Relaxed structures from a DFT study of Si on C's site near the interface of SiO2 on the polar faces of 4H-SiC

They can include metastable forms and reference structures, such as a clean host or a free molecule. Learned potentials proposed many of the starting structures, and made any amorphous part.

A periodic cell (C90H8O63Si121, charge +4), relaxed in r2SCAN:
282
Lattice="11.0972 0 0 -0.4268 11.089 0 -0.8096 0.6209 25.9901" pbc="T T T"
C 4.095 4.612 0.355
C 0.922 5.29 0.534
C 3.185 7.697 0.486
C 4.93 1.655 0.605
C 6.154 6.883 0.639
C 10.845 0.131 0.73
C 7.947 1.059 0.699
C 1.877 2.396 0.722
C 9.99 3.062 0.739
C 7.024 3.907 0.748
Si 2.736 5.878 0.722
C 8.279 9.044 0.673
C 5.303 9.841 0.742
C 2.319 10.584 0.702
C 9.176 6.075 0.761
C 0.183 8.313 0.76
Si 3.619 2.91 1.165
Si 5.726 5.156 1.22
Si 7.03 10.344 1.222
Si 1.452 0.673 1.332
Si 6.58 2.194 1.318
Si 0.587 3.582 1.32
Si 8.731 4.327 1.35
Si -0.218 6.608 1.347
Si 7.846 7.346 1.303
Si 4.881 8.11 1.26
Si 1.899 8.844 1.262
Si 9.977 9.524 1.335
Si 4.03 11.065 1.312
Si 9.621 1.379 1.453
Si 2.748 5.811 2.948
C 3.627 2.871 3.131
C 1.463 0.685 3.23
C 6.583 2.172 3.215
C 0.555 3.561 3.227
C 8.731 4.364 3.234
C 5.731 5.117 3.154
C -0.215 6.56 3.226
C 7.874 7.33 3.2
C 4.924 8.141 3.178
C 1.914 8.852 3.19
C 10.002 9.533 3.233
C 7.041 10.343 3.159
C 4.041 11.047 3.208
C 9.575 1.387 3.3
Si 6.168 0.45 3.841
Si 3.183 1.16 3.839
Si 5.295 3.4 3.835
Si 7.456 5.608 3.837
Si 6.618 8.633 3.814
Si 0.159 1.872 3.903
Si 8.285 2.642 3.871
Si 2.244 3.908 3.914
Si 10.432 4.838 3.882
Si 4.65 6.471 3.91
Si 9.556 7.838 3.867
Si 3.619 9.341 3.856
Si 0.598 10.073 3.866
Si 8.713 10.77 3.878
Si 1.339 7.275 3.968
C 6.166 0.431 5.74
C 3.179 1.179 5.748
C 5.3 3.397 5.739
C 7.436 5.607 5.731
C 9.58 7.817 5.75
C 6.59 8.585 5.719
C 0.185 1.904 5.785
C 8.289 2.643 5.759
C 2.318 4.101 5.782
C 10.438 4.861 5.764
C 4.476 6.375 5.763
C 1.463 7.117 5.792
C 3.606 9.318 5.753
C 0.618 10.046 5.761
C 8.72 10.767 5.766
Si 1.477 0.685 6.404
Si 9.566 1.407 6.386
Si 6.58 2.149 6.374
Si 3.615 2.885 6.411
Si 0.609 3.624 6.41
Si 8.718 4.367 6.368
Si 5.737 5.112 6.377
Si 2.758 5.848 6.377
Si -0.246 6.584 6.397
Si 7.855 7.34 6.355
Si 4.892 8.103 6.395
Si 1.911 8.841 6.42
Si 10.006 9.547 6.394
Si 7.013 10.297 6.392
Si 4.039 11.042 6.391
C 7.858 7.345 8.232
C 1.475 0.683 8.294
C 9.57 1.404 8.268
C 6.577 2.136 8.262
C 3.611 2.891 8.3
C 0.628 3.636 8.287
C 8.722 4.37 8.252
C 5.723 5.121 8.252
C 2.754 5.854 8.272
C -0.222 6.592 8.262
C 4.885 8.083 8.277
C 1.906 8.816 8.294
C 10.008 9.548 8.279
C 7.01 10.293 8.285
C 4.033 11.034 8.288
Si 6.984 3.864 8.845
Si 9.152 6.128 8.835
Si 7.869 0.925 8.927
Si 1.907 2.407 8.943
Si 10.021 3.12 8.87
Si 4.029 4.616 8.928
Si 1.05 5.357 8.926
Si 6.161 6.845 8.895
Si 3.188 7.579 8.927
Si 0.195 8.316 8.913
Si 8.294 9.059 8.906
Si 5.309 9.8 8.935
Si 2.333 10.54 8.93
Si -0.665 11.277 8.918
Si 4.883 1.658 8.955
C 6.977 3.854 10.698
C 9.156 6.131 10.685
C 7.876 0.929 10.837
C 1.905 2.418 10.844
C 10.046 3.101 10.755
C 4.032 4.619 10.832
C 1.051 5.352 10.832
C 6.163 6.839 10.788
C 3.191 7.576 10.829
C 0.19 8.304 10.799
C 8.293 9.054 10.8
C 5.308 9.794 10.834
C 2.326 10.534 10.814
C -0.67 11.285 10.809
C 4.879 1.658 10.88
Si 8.695 4.392 11.112
Si 1.467 0.687 11.436
Si 5.756 5.109 11.402
Si -0.262 6.573 11.421
Si 7.869 7.319 11.403
Si 1.89 8.812 11.441
Si 10.006 9.553 11.421
Si 9.577 1.427 11.495
Si 6.601 2.17 11.479
Si 3.599 2.912 11.528
Si 0.605 3.636 11.494
Si 2.76 5.857 11.481
Si 4.895 8.073 11.485
Si 7.015 10.289 11.464
Si 4.017 11.008 11.505
C 8.79 4.289 12.842
C 1.485 0.675 13.283
C 5.836 5.069 13.275
C -0.276 6.529 13.315
C 7.915 7.256 13.29
C 1.882 8.792 13.307
C 10.023 9.552 13.283
C 7.029 10.271 13.343
C 6.628 2.168 13.403
C 0.583 3.62 13.428
C 2.796 5.857 13.378
C 4.93 8.049 13.415
C 4.024 10.973 13.412
C 9.595 1.437 13.458
C 3.595 2.92 13.479
Si 7.627 5.449 13.826
Si 8.355 2.862 13.925
Si 10.216 4.796 13.887
Si 1.424 7.077 13.937
Si 9.601 7.816 13.886
Si 0.619 10.049 13.925
Si 6.166 0.422 14.003
Si 3.168 1.148 14.001
Si 0.236 1.873 14.043
Si 5.353 3.411 14.005
Si 4.557 6.301 13.96
Si 6.662 8.529 14
Si 8.73 10.769 13.978
Si 2.254 4.199 14.086
Si 3.554 9.216 14.072
C 8.705 4.423 15.144
H 1.254 7.149 15.38
O 9.54 7.94 15.505
O 6.043 0.409 15.601
O 2.968 1.02 15.618
O 5.535 3.63 15.617
O 4.819 6.152 15.568
O 6.999 8.547 15.614
O 0.673 10.219 15.558
O 8.737 10.507 15.594
O 0.454 1.668 15.681
O 1.976 4.485 15.677
O 3.32 8.921 15.664
H 8.664 4.483 16.232
Si 8.491 8.999 16.184
Si 1.545 0.544 16.272
Si 5.191 4.909 16.569
Si 2.387 5.122 17.134
O 2.437 6.737 17.099
Si 3.086 8.228 17.146
Si 6.242 0.716 17.175
H 10.465 1.816 17.198
O 7.474 1.754 17.276
O 3.869 4.551 17.412
O 6.277 5.276 17.687
O 8.762 8.948 17.739
O 4.909 1.417 17.778
O 4.565 8.145 17.766
O 6.117 10.363 17.856
O 1.238 11.503 17.858
O 10.019 1.497 17.991
O 2.105 9.105 18.076
O 1.481 4.544 18.332
Si 8.602 2.14 18.377
O 8.725 3.765 18.468
Si 5.592 9.033 18.636
O 8.957 6.46 18.679
Si 8.395 7.955 18.966
Si 1.476 10.308 18.967
O 6.784 8.032 19.061
Si 4.568 2.188 19.173
O 3.004 2.576 19.266
Si 5.9 5.016 19.295
O 5.502 3.458 19.422
Si 8.72 5.052 19.461
Si 1.882 3.657 19.65
O 0.043 9.994 19.622
O 8.112 1.455 19.76
H 4.848 5.908 19.773
O 4.826 9.531 19.947
O 7.261 5.198 20.149
O 0.541 2.934 20.201
O 2.485 10.64 20.205
O 4.954 1.138 20.332
O 9.056 8.543 20.303
O 9.834 4.835 20.602
Si 4.048 10.728 20.672
Si 10.08 9.687 20.799
O 2.426 4.629 20.859
Si 8.648 1.155 21.249
Si -0.514 3.563 21.27
O 9.228 10.974 21.279
O 9.506 2.457 21.713
O 1.036 6.685 21.735
Si 1.629 5.227 22.136
O -0.213 9.058 22.066
O 7.345 0.912 22.205
O 4.54 10.584 22.214
O 0.392 4.204 22.484
Si 0.181 7.649 22.707
Si 5.621 11.477 23.031
O 9.917 6.84 23.143
O 2.538 5.478 23.467
O 5.184 1.485 23.813
O 8.693 4.479 24.043
O 1.15 7.922 24.009
O 4.255 3.695 24.127
O 5.116 6.03 24.222
O 3.962 8.241 24.182
O 6.716 8.254 24.24
O 2.381 10.201 24.209
O 9.721 2.062 24.294
O 8.73 10.382 24.313
O 6.17 10.656 24.31
O -0.009 11.299 24.291
O 2.592 1.681 24.353
Si 9.486 5.883 24.35
Si 3.755 5.154 24.468
Si 2.461 8.649 24.623
Si 4.09 2.219 24.688
Si 5.332 7.55 24.732
Si 7.336 9.681 24.794
Si 1.495 11.383 24.828
Si 9.621 11.659 24.838
Si 8.736 3.144 24.989
O -0.223 5.565 25.173
O 7.389 2.166 25.303
O 8.536 6.796 25.322
H 0.983 3.026 25.616
H 6.25 4.503 25.643
H 4.471 10.486 25.638
H -0.654 8.901 25.652

A periodic cell (C90H8O63Si121, charge +4), relaxed in r2SCAN:
282
Lattice="11.0972 0 0 -0.4268 11.089 0 -0.8096 0.6209 25.9901" pbc="T T T"
C 4.162 4.633 0.325
Si 0.674 3.778 0.5
Si 2.879 5.934 0.545
C 3.237 7.736 0.496
C 4.963 1.674 0.616
C 1.93 2.421 0.607
C 6.208 6.89 0.637
C 10.873 0.147 0.729
C 7.973 1.065 0.736
C 10.031 3.09 0.714
C 8.312 9.054 0.682
C 5.334 9.862 0.739
C 2.34 10.613 0.696
C 7.083 3.92 0.761
C 9.304 6.067 0.786
C 0.212 8.311 0.802
Si 3.645 2.93 1.155
Si 5.79 5.163 1.22
Si 7.059 10.348 1.241
Si 1.465 0.722 1.313
Si 6.617 2.208 1.338
C 1.3 5.426 1.26
Si 7.913 7.341 1.306
Si 4.934 8.13 1.258
Si 1.913 8.875 1.28
Si 4.055 11.079 1.317
Si 9.668 1.408 1.445
Si 8.793 4.345 1.369
Si 10.002 9.536 1.353
Si -0.149 6.632 1.507
Si 2.451 5.76 2.862
C 3.627 2.873 3.137
C 5.746 5.115 3.142
C 1.464 0.714 3.216
C 6.588 2.178 3.227
C 7.839 7.349 3.206
C 4.868 8.113 3.158
C 1.883 8.887 3.202
C 9.981 9.564 3.248
C 7.02 10.334 3.17
C 4.037 11.043 3.209
C 9.564 1.402 3.295
C 8.741 4.382 3.255
C -0.338 6.652 3.354
C 0.559 3.6 3.655
Si 6.164 0.452 3.843
Si 3.192 1.161 3.833
Si 5.307 3.4 3.83
Si 7.441 5.621 3.834
Si 4.564 6.391 3.781
Si 6.576 8.61 3.809
Si 3.593 9.333 3.846
Si 0.145 1.84 3.882
Si 8.286 2.662 3.879
Si 9.495 7.877 3.908
Si 0.589 10.09 3.857
Si 8.694 10.779 3.877
Si 2.316 3.881 4.011
Si 10.383 4.916 3.963
Si 1.29 7.282 3.979
C 6.154 0.446 5.742
C 3.174 1.202 5.747
C 5.293 3.407 5.736
C 7.416 5.629 5.734
C 4.423 6.371 5.685
C 6.562 8.595 5.717
C 3.585 9.333 5.747
C 0.175 1.938 5.799
C 8.277 2.668 5.767
C 10.41 4.901 5.846
C 1.443 7.139 5.818
C 9.541 7.862 5.788
C 0.601 10.075 5.762
C 8.7 10.795 5.768
C 2.33 4.138 5.855
Si 1.478 0.701 6.402
Si 9.539 1.429 6.389
Si 6.569 2.162 6.376
Si 3.626 2.896 6.435
Si 0.6 3.662 6.434
Si 8.684 4.393 6.394
Si 5.707 5.134 6.353
Si 2.742 5.891 6.396
Si -0.269 6.64 6.425
Si 7.829 7.363 6.371
Si 4.862 8.103 6.36
Si 1.89 8.862 6.422
Si 9.985 9.581 6.408
Si 6.994 10.307 6.39
Si 4.03 11.051 6.388
C 5.7 5.144 8.239
C 7.835 7.364 8.245
C 1.46 0.71 8.295
C 9.561 1.427 8.269
C 6.563 2.155 8.262
C 3.601 2.909 8.315
C 0.616 3.659 8.303
C 8.701 4.391 8.269
C 2.74 5.882 8.289
C -0.242 6.622 8.286
C 4.864 8.092 8.258
C 1.889 8.842 8.3
C 9.993 9.577 8.29
C 6.996 10.31 8.284
C 4.019 11.052 8.287
Si 6.963 3.884 8.85
Si 7.855 0.943 8.928
Si 10.008 3.14 8.884
Si 4.016 4.64 8.937
Si 1.034 5.383 8.941
Si 9.132 6.149 8.852
Si 6.141 6.861 8.898
Si 3.173 7.603 8.936
Si 0.18 8.344 8.928
Si 8.279 9.077 8.914
Si 5.294 9.809 8.928
Si 2.321 10.56 8.934
Si -0.679 11.301 8.927
Si 4.875 1.672 8.963
Si 1.893 2.43 8.955
C 6.961 3.875 10.7
C 9.141 6.149 10.696
C 7.864 0.949 10.838
C 10.03 3.12 10.753
C 4.02 4.638 10.838
C 1.037 5.373 10.843
C 6.146 6.857 10.791
C 3.178 7.599 10.836
C 0.177 8.327 10.81
C 8.28 9.072 10.806
C 5.294 9.809 10.831
C 2.312 10.556 10.816
C -0.683 11.307 10.815
C 4.867 1.675 10.883
C 1.892 2.438 10.852
Si 8.69 4.401 11.129
Si 1.453 0.707 11.444
Si 5.746 5.128 11.414
Si -0.278 6.594 11.432
Si 7.855 7.336 11.413
Si 1.877 8.833 11.45
Si 9.991 9.576 11.428
Si 9.565 1.45 11.5
Si 6.589 2.191 11.483
Si 3.587 2.931 11.534
Si 0.587 3.655 11.499
Si 2.747 5.878 11.49
Si 4.883 8.092 11.492
Si 7.002 10.307 11.465
Si 4.005 11.025 11.507
C 8.755 4.328 12.854
C 1.472 0.694 13.29
C 5.819 5.09 13.284
C -0.291 6.55 13.323
C 7.899 7.279 13.298
C 1.871 8.813 13.314
C 10.009 9.574 13.289
C 7.017 10.291 13.343
C 6.615 2.188 13.406
C 0.563 3.642 13.434
C 2.782 5.879 13.384
C 4.918 8.07 13.42
C 4.012 10.992 13.414
C 9.58 1.461 13.465
C 3.581 2.938 13.482
Si 7.62 5.464 13.841
Si 8.341 2.892 13.935
Si 10.19 4.817 13.898
Si 1.409 7.097 13.943
Si 9.585 7.837 13.889
Si 0.606 10.068 13.93
Si 6.156 0.439 14
Si 3.156 1.166 14.005
Si 0.222 1.893 14.049
Si 5.34 3.431 14.008
Si 4.547 6.319 13.967
Si 6.651 8.547 14.006
Si 8.716 10.791 13.984
Si 2.24 4.218 14.084
Si 3.544 9.234 14.075
C 8.695 4.441 15.173
H 1.241 7.17 15.387
O 9.531 7.959 15.508
O 6.043 0.41 15.598
O 2.96 1.033 15.625
O 5.521 3.644 15.622
O 4.813 6.173 15.575
O 6.99 8.565 15.621
O 0.662 10.232 15.563
O 8.724 10.523 15.601
O 0.449 1.682 15.688
O 1.98 4.496 15.678
O 3.32 8.939 15.669
Si 8.482 9.014 16.191
Si 1.537 0.554 16.279
H 8.665 4.488 16.26
Si 5.192 4.928 16.571
Si 2.391 5.137 17.129
O 2.432 6.751 17.098
Si 3.096 8.235 17.146
Si 6.259 0.699 17.17
H 10.466 1.81 17.177
O 7.484 1.742 17.279
O 3.874 4.576 17.422
O 6.287 5.285 17.687
O 8.768 8.943 17.745
O 4.926 1.385 17.784
O 4.578 8.135 17.76
O 6.146 10.343 17.84
O 1.23 11.499 17.866
O 10.034 1.485 17.977
O 2.126 9.111 18.086
O 1.484 4.546 18.32
Si 8.618 2.116 18.378
O 8.731 3.739 18.482
Si 5.61 9.022 18.626
O 8.969 6.441 18.678
Si 8.41 7.938 18.967
Si 1.488 10.309 18.974
O 6.797 8.022 19.069
Si 4.588 2.176 19.165
O 3.022 2.557 19.224
Si 5.915 5.01 19.293
O 5.519 3.45 19.405
Si 8.734 5.034 19.464
Si 1.904 3.637 19.614
O 0.071 9.969 19.652
O 8.147 1.406 19.757
H 4.865 5.896 19.784
O 4.839 9.539 19.927
O 0.564 2.909 20.154
O 7.275 5.186 20.152
O 2.5 10.649 20.21
O 4.967 1.145 20.346
O 9.082 8.508 20.309
O 9.853 4.811 20.602
Si 4.066 10.728 20.666
O 2.473 4.593 20.826
Si -0.989 9.642 20.823
Si 8.684 1.117 21.247
Si -0.48 3.529 21.236
O 9.255 10.928 21.307
O 9.552 2.418 21.695
O 1.106 6.649 21.741
Si 1.684 5.176 22.11
O -0.188 8.994 22.091
O 7.378 0.892 22.204
O 4.568 10.561 22.204
O 0.449 4.15 22.438
Si 0.234 7.586 22.721
Si 5.655 11.444 23.022
O 10.005 6.743 23.169
O 2.604 5.406 23.444
O 5.216 1.438 23.819
O 8.525 4.454 24.016
O 1.22 7.858 24.031
O 4.375 3.682 24.143
O 5.171 6.05 24.189
O 4.018 8.265 24.198
O 2.367 10.198 24.186
O 2.656 1.682 24.34
O 9.667 2.064 24.291
Si 9.515 5.743 24.319
O 6.803 8.222 24.265
O 8.779 10.378 24.323
O 6.207 10.612 24.292
O 0.015 11.378 24.277
Si 3.843 5.138 24.434
Si 2.508 8.663 24.611
Si 4.155 2.209 24.698
Si 5.394 7.556 24.736
Si 7.389 9.671 24.806
Si 1.519 11.404 24.821
Si 9.637 11.679 24.839
Si 8.646 3.129 24.963
O -0.247 5.078 24.994
O 7.335 2.156 25.319
O 8.725 6.745 25.348
H 1.248 2.84 25.519
H 4.51 10.505 25.635
H 6.312 4.512 25.656
H -0.662 8.83 25.701

A periodic cell (C90H8O63Si121, charge +2), relaxed in r2SCAN:
282
Lattice="11.0972 0 0 -0.4268 11.089 0 -0.8096 0.6209 25.9901" pbc="T T T"
C 3.902 4.578 0.111
C 4.918 1.664 0.592
C 1.825 2.409 0.732
C 6.97 3.928 0.745
C 6.135 6.875 0.7
C 8.264 9.045 0.711
C 10.821 0.145 0.761
C 7.938 1.073 0.753
C 9.995 3.11 0.754
C 9.254 6.062 0.795
C 0.181 8.335 0.848
C 5.291 9.853 0.769
C 2.296 10.617 0.751
C 3.157 7.66 0.884
Si 3.578 2.919 1.094
C 1.209 5.45 1.148
Si 5.635 5.164 1.22
Si 6.564 2.208 1.341
Si 7.865 7.327 1.329
Si 7.022 10.35 1.275
Si 4.017 11.086 1.344
Si 1.416 0.703 1.377
Si 0.597 3.655 1.389
Si 8.704 4.353 1.375
Si 4.899 8.137 1.378
Si 1.859 8.927 1.419
Si 9.957 9.54 1.402
Si 9.617 1.412 1.494
Si -0.207 6.636 1.508
Si 2.591 6.253 2.183
C 3.606 2.95 3.083
C 5.709 5.118 3.141
C 6.565 2.189 3.222
C 8.712 4.397 3.246
C 7.827 7.357 3.217
C 4.845 8.126 3.24
C 7 10.351 3.191
C 4.014 11.087 3.224
C 1.421 0.757 3.256
C 9.569 1.446 3.326
C 0.581 3.68 3.268
C -0.339 6.667 3.34
C 1.835 8.99 3.284
C 9.953 9.588 3.277
Si 3.15 1.203 3.849
Si 5.292 3.414 3.829
Si 7.421 5.63 3.839
Si 4.52 6.364 3.808
Si 6.146 0.472 3.864
Si 0.159 1.945 3.942
Si 8.265 2.682 3.891
Si 2.291 3.958 3.884
Si 10.398 4.923 3.917
Si 1.343 7.277 3.868
Si 9.5 7.88 3.922
Si 6.571 8.617 3.856
Si 3.563 9.377 3.894
Si 0.549 10.142 3.923
Si 8.684 10.808 3.91
C 3.154 1.219 5.748
C 5.283 3.416 5.724
C 2.317 4.16 5.719
C 7.404 5.637 5.729
C 4.413 6.373 5.69
C 1.458 7.132 5.747
C 6.562 8.607 5.74
C 6.14 0.458 5.75
C 0.165 1.946 5.802
C 8.266 2.677 5.766
C 10.406 4.901 5.779
C 9.538 7.866 5.791
C 3.576 9.354 5.769
C 0.577 10.092 5.799
C 8.687 10.806 5.784
Si 1.448 0.721 6.429
Si 9.541 1.44 6.405
Si 6.561 2.174 6.385
Si 3.605 2.922 6.403
Si 0.586 3.674 6.401
Si 8.69 4.403 6.384
Si 5.702 5.14 6.361
Si 2.724 5.901 6.373
Si -0.26 6.635 6.389
Si 7.828 7.369 6.385
Si 4.853 8.115 6.374
Si 1.872 8.859 6.411
Si 9.969 9.586 6.429
Si 6.985 10.321 6.412
Si 4.013 11.072 6.405
C 5.699 5.15 8.235
C 7.833 7.368 8.248
C 1.455 0.716 8.303
C 9.551 1.433 8.267
C 6.557 2.166 8.26
C 3.589 2.925 8.284
C 0.622 3.672 8.262
C 8.704 4.399 8.251
C 2.733 5.881 8.262
C -0.239 6.626 8.254
C 4.859 8.097 8.259
C 1.879 8.841 8.287
C 9.982 9.579 8.299
C 6.988 10.318 8.293
C 4.009 11.062 8.29
Si 6.968 3.895 8.849
Si 9.136 6.153 8.845
Si -0.263 0.219 8.932
Si 7.85 0.955 8.934
Si 1.887 2.441 8.942
Si 10.012 3.146 8.866
Si 4.01 4.648 8.923
Si 1.028 5.39 8.922
Si 6.139 6.867 8.902
Si 3.163 7.606 8.924
Si 0.171 8.344 8.923
Si 8.27 9.083 8.925
Si 5.285 9.82 8.934
Si 2.308 10.564 8.934
Si 4.863 1.689 8.954
C 10.033 3.127 10.72
C 6.966 3.881 10.694
C 9.144 6.151 10.687
C 7.86 0.953 10.838
C 1.89 2.443 10.838
C 4.02 4.642 10.823
C 1.035 5.377 10.823
C 6.147 6.86 10.792
C 3.176 7.6 10.822
C 0.176 8.329 10.805
C 8.278 9.075 10.81
C 5.292 9.814 10.832
C 2.309 10.557 10.813
C -0.686 11.308 10.816
C 4.863 1.682 10.871
Si 8.714 4.386 11.122
Si 1.456 0.707 11.43
Si 5.753 5.123 11.405
Si -0.274 6.593 11.416
Si 7.864 7.329 11.41
Si 1.881 8.83 11.437
Si 9.995 9.574 11.421
Si 9.569 1.457 11.479
Si 6.589 2.194 11.469
Si 3.586 2.931 11.511
Si 0.586 3.654 11.471
Si 2.749 5.877 11.463
Si 4.886 8.09 11.48
Si 7.005 10.307 11.461
Si 4.004 11.028 11.494
C 8.726 4.361 12.844
C 1.467 0.701 13.283
C 5.803 5.102 13.281
C -0.295 6.557 13.312
C 7.891 7.293 13.302
C 1.872 8.819 13.309
C 10.005 9.582 13.286
C 7.014 10.299 13.345
C 6.608 2.197 13.397
C 0.553 3.649 13.417
C 2.775 5.886 13.36
C 4.913 8.077 13.418
C 4.009 11.004 13.41
C 9.573 1.475 13.456
C 3.574 2.941 13.464
Si 7.624 5.461 13.819
Si 8.343 2.902 13.906
Si 10.184 4.817 13.871
Si 4.545 6.321 13.937
Si 1.412 7.094 13.913
Si 9.588 7.836 13.87
Si 0.61 10.066 13.904
Si 6.16 0.444 13.972
Si 3.154 1.169 13.982
Si 0.219 1.896 14.015
Si 5.337 3.433 13.976
Si 2.244 4.216 14.03
Si 6.657 8.547 13.992
Si 3.553 9.237 14.05
Si 8.719 10.796 13.964
C 8.707 4.431 15.169
H 1.258 7.164 15.36
O 9.541 7.959 15.501
O 0.67 10.224 15.549
O 6.057 0.412 15.584
O 2.955 1.043 15.615
O 5.502 3.637 15.608
O 2.016 4.495 15.639
O 4.788 6.18 15.566
O 6.995 8.572 15.625
O 8.729 10.528 15.597
O 0.434 1.676 15.674
O 3.35 8.952 15.669
Si 1.531 0.552 16.244
Si 8.493 9.014 16.172
H 8.688 4.471 16.255
Si 5.19 4.93 16.535
Si 6.257 0.689 17.145
H 10.419 1.729 17.067
Si 2.409 5.143 17.072
O 2.45 6.756 17.104
Si 3.127 8.236 17.123
O 7.462 1.747 17.312
O 3.884 4.589 17.426
O 6.29 5.287 17.661
O 8.794 8.932 17.741
O 4.917 1.355 17.774
O 4.597 8.137 17.79
O 6.16 10.346 17.841
O 1.21 11.477 17.847
O 10.04 1.469 17.92
O 2.156 9.1 18.089
O 1.468 4.529 18.237
Si 8.634 2.078 18.371
O 8.739 3.698 18.533
Si 5.639 9.029 18.634
O 8.979 6.426 18.697
Si 8.453 7.94 18.97
Si 1.519 10.307 18.95
Si 4.591 2.172 19.134
O 6.842 8.054 19.112
O 3.018 2.535 19.191
Si 5.905 5.014 19.253
O 5.506 3.455 19.378
Si 1.889 3.621 19.515
Si 8.721 5.018 19.471
O 0.147 9.938 19.725
O 8.221 1.319 19.752
H 4.865 5.905 19.758
O 4.891 9.559 19.953
O 0.547 2.901 20.072
O 7.255 5.181 20.139
O 2.537 10.677 20.175
O 4.992 1.171 20.339
O 9.179 8.462 20.325
O 9.834 4.794 20.626
O 2.46 4.614 20.706
Si 4.089 10.753 20.653
Si -0.914 9.597 20.879
Si -0.476 3.491 21.185
Si 8.729 1.052 21.252
O 9.314 10.869 21.368
O 9.589 2.367 21.68
O 1.142 6.641 21.8
Si 1.715 5.124 22.03
O 7.412 0.82 22.193
O -0.106 8.95 22.199
O 4.526 10.601 22.215
O 0.497 4.095 22.358
Si 0.204 7.492 22.762
Si 5.676 11.412 23.023
O 9.939 6.739 23.145
O 2.647 5.349 23.34
O 5.334 1.433 23.873
O 4.3 3.573 24.032
O 8.675 4.413 24.034
O 5.162 5.994 24.202
O 2.754 1.402 24.297
O 9.694 2.036 24.3
Si 9.618 5.702 24.344
O 6.179 10.504 24.252
O -0.019 11.352 24.313
Si 3.846 5.042 24.389
O 1.22 7.391 24.4
O 6.771 8.14 24.362
O 3.911 8.158 24.396
O 2.053 9.848 24.387
O 8.745 10.346 24.36
Si 4.163 2.121 24.687
O 0.04 5.151 24.748
Si 5.35 7.484 24.831
Si 7.36 9.622 24.85
Si 1.465 11.268 24.896
Si 9.607 11.65 24.885
Si 8.727 3.112 25.026
Si 2.445 8.433 25.006
O 7.396 2.148 25.345
O 8.848 6.697 25.378
Si 1.253 5.932 25.549
H 0.882 2.996 25.632
H 6.237 4.496 25.643
H -0.656 8.906 25.743
H 4.476 10.461 25.664
